Relaxed surfaces of Hf6C4Cl3Pt (C2/m)

Miller indices refer to the conventional cell with roughly a = 11.5 Å, b = 6.6 Å, c = 11.7 Å, beta = 99.4°. A slab's termination, or an adsorbate's site, needn't be the most stable one. Unless it was free, the lattice is the bulk crystal's, which may come from another functional.

A (001) slab (8 C, 6 Cl, 12 Hf and 2 Pt atoms), relaxed in r2SCAN:
28
Lattice="6.7341 0 0 3.3685 5.8311 0 0 0 23.8914" pbc="T T F"
Cl 3.864 2.23 7.649
Cl 7.251 2.231 7.649
Cl 5.559 5.163 7.649
Pt 8.926 5.152 7.586
Hf 5.558 1.218 9.416
Hf 3.835 4.203 9.416
Hf 7.282 4.203 9.416
Hf 2.191 1.265 9.463
C 5.558 3.208 10.539
C 0.518 0.299 10.572
C 3.863 0.299 10.572
C 2.191 3.196 10.572
Hf 3.874 2.236 11.946
Hf 7.242 2.236 11.946
Hf 5.559 5.152 11.946
Hf 8.926 5.152 11.946
C 5.558 1.277 13.319
C 3.886 4.174 13.319
C 7.231 4.174 13.319
C 2.191 1.265 13.353
Hf 5.558 3.208 14.429
Hf 0.467 0.269 14.475
Hf 3.914 0.269 14.475
Hf 2.191 3.255 14.475
Cl 3.885 2.242 16.242
Cl 7.232 2.242 16.242
Cl 5.558 5.141 16.242
Pt 8.926 5.152 16.305
